Relaxed crystal structures

AgMn4O8 (I4/m), relaxed in r2SCAN+U:
{"group": "I4/m", "cell": {"a": 9.72, "c": 2.927}, "sites": [["Ag", "2a", 0, 0, 0], ["Mn", "8h", 0.3513, 0.168, 0], ["O", "8h", 0.1519, 0.198, 0], ["O", "8h", 0.5449, 0.1636, 0]]}

AgMnO2 (C2/m), relaxed in r2SCAN+U:
{"group": "C2/m", "cell": {"a": 5.144, "b": 2.898, "c": 13.373, "beta": 97.54}, "sites": [["Ag", "4i", 0.1927, 0, 0.0847], ["Mn", "4i", 0.0639, 0, 0.6685], ["O", "4i", 0.2484, 0, 0.2545], ["O", "4i", 0.3768, 0, 0.6002]]}

Mn3VO6 (P-3m1), relaxed in r2SCAN+U:
{"group": "P-3m1", "cell": {"a": 6.069, "c": 7.069}, "sites": [["Mn", "6i", 0.1726, 0.8274, 0.168], ["V", "2d", "2/3", "1/3", 0.3944], ["O", "1a", 0, 0, 0], ["O", "3e", 0.5, 0, 0], ["O", "6i", 0.8224, 0.1776, 0.3224], ["O", "2d", "1/3", "2/3", 0.3527]]}

MnV2O7 (P21/m), relaxed in r2SCAN+U:
{"group": "P2_1/m", "cell": {"a": 7.074, "b": 3.643, "c": 8.902, "beta": 96.87}, "sites": [["Mn", "2e", 0.1533, 0.25, 0.9682], ["V", "2e", 0.0569, 0.25, 0.2858], ["V", "2e", 0.3124, 0.25, 0.6797], ["O", "2e", 0.9012, 0.25, 0.0452], ["O", "2e", 0.3675, 0.25, 0.88], ["O", "2e", 0.24, 0.25, 0.1703], ["O", "2e", 0.0158, 0.25, 0.7564], ["O", "2e", 0.1647, 0.25, 0.4555], ["O", "2e", 0.7798, 0.25, 0.3311], ["O", "2e", 0.5156, 0.25, 0.6274]]}

BaAgMnV2O8 (Cm), relaxed in r2SCAN+U:
{"group": "Cm", "cell": {"a": 9.737, "b": 5.521, "c": 7.058, "beta": 85.74}, "sites": [["Mn", "2a", 0, 0, 0], ["Ba", "2a", -0.0144, 0, 0.5091], ["Ag", "2a", 0.6757, 0, 0.1899], ["V", "2a", 0.3435, 0, 0.2525], ["V", "2a", 0.6506, 0, 0.7574], ["O", "2a", 0.1802, 0, 0.182], ["O", "2a", 0.7972, 0, 0.8697], ["O", "2a", 0.3401, 0, 0.4865], ["O", "2a", 0.6847, 0, 0.5187], ["O", "4b", 0.4355, 0.2598, 0.1799], ["O", "4b", 0.5574, 0.2595, 0.82]]}

Ag3MnV2O8 (C2/m), relaxed in r2SCAN+U:
{"group": "C2/m", "cell": {"a": 9.138, "b": 5.609, "c": 7.03, "beta": 85.03}, "sites": [["Mn", "2a", 0, 0, 0], ["Ag", "2c", 0, 0, 0.5], ["Ag", "4i", 0.6795, 0, 0.2962], ["V", "4i", 0.3522, 0, 0.2038], ["O", "4i", 0.2419, 0, 0.0264], ["O", "4i", 0.2462, 0, 0.4133], ["O", "8j", 0.4648, 0.2564, 0.1937]]}

Ag2MnV2O8 (Cm), relaxed in r2SCAN+U:
{"group": "Cm", "cell": {"a": 8.582, "b": 5.53, "c": 7.2, "beta": 85.85}, "sites": [["Mn", "2a", 0, 0, 0], ["Ag", "2a", 0.0052, 0, 0.5193], ["Ag", "2a", 0.6811, 0, 0.3002], ["V", "2a", 0.3435, 0, 0.2043], ["V", "2a", 0.6515, 0, 0.7999], ["O", "2a", 0.2135, 0, 0.0386], ["O", "2a", 0.7799, 0, 0.9721], ["O", "2a", 0.2497, 0, 0.4116], ["O", "2a", 0.7492, 0, 0.5912], ["O", "4b", 0.4639, 0.2607, 0.1901], ["O", "4b", 0.534, 0.2587, 0.817]]}

Ag2MnV2O8 (P1), relaxed in r2SCAN+U:
{"group": "P1", "cell": {"a": 4.897, "b": 5.345, "c": 7.436, "alpha": 81.26, "beta": 87.08, "gamma": 63.57}, "sites": [["Mn", "1a", 0, 0, 0], ["Ag", "1a", 0.0009, 0.0076, 0.5108], ["Ag", "1a", 0.645, 0.6649, 0.3371], ["V", "1a", 0.363, 0.3177, 0.1933], ["V", "1a", 0.636, 0.6788, 0.8095], ["O", "1a", 0.2069, 0.2062, 0.0451], ["O", "1a", 0.7967, 0.784, 0.9623], ["O", "1a", 0.2073, 0.2904, 0.3934], ["O", "1a", 0.7657, 0.734, 0.6021], ["O", "1a", 0.3046, 0.6729, 0.1421], ["O", "1a", 0.7111, 0.3248, 0.8635], ["O", "1a", 0.7598, 0.0919, 0.2174], ["O", "1a", 0.2386, 0.8917, 0.793]]}

Mn2V2O7 (C2/m), relaxed in PBE+U:
{"group": "C2/m", "cell": {"a": 6.829, "b": 8.868, "c": 5.025, "beta": 103.99}, "sites": [["Mn", "4g", 0, 0.3115, 0], ["V", "4i", 0.2315, 0, 0.4027], ["O", "2c", 0, 0, 0.5], ["O", "4i", 0.4068, 0, 0.7173], ["O", "8j", 0.2308, 0.1599, 0.2113]]}

Ag3MnV2O8 (P-1), relaxed in r2SCAN+U:
{"group": "P-1", "cell": {"a": 4.967, "b": 5.491, "c": 7.638, "alpha": 79.66, "beta": 90.41, "gamma": 62.64}, "sites": [["Mn", "1a", 0, 0, 0], ["Ag", "1b", 0, 0, 0.5], ["Ag", "2i", 0.6219, 0.6554, 0.3561], ["V", "2i", 0.3576, 0.3165, 0.1965], ["O", "2i", 0.1897, 0.2132, 0.0518], ["O", "2i", 0.1925, 0.309, 0.3908], ["O", "2i", 0.3285, 0.6569, 0.1367], ["O", "2i", 0.7344, 0.0729, 0.238]]}
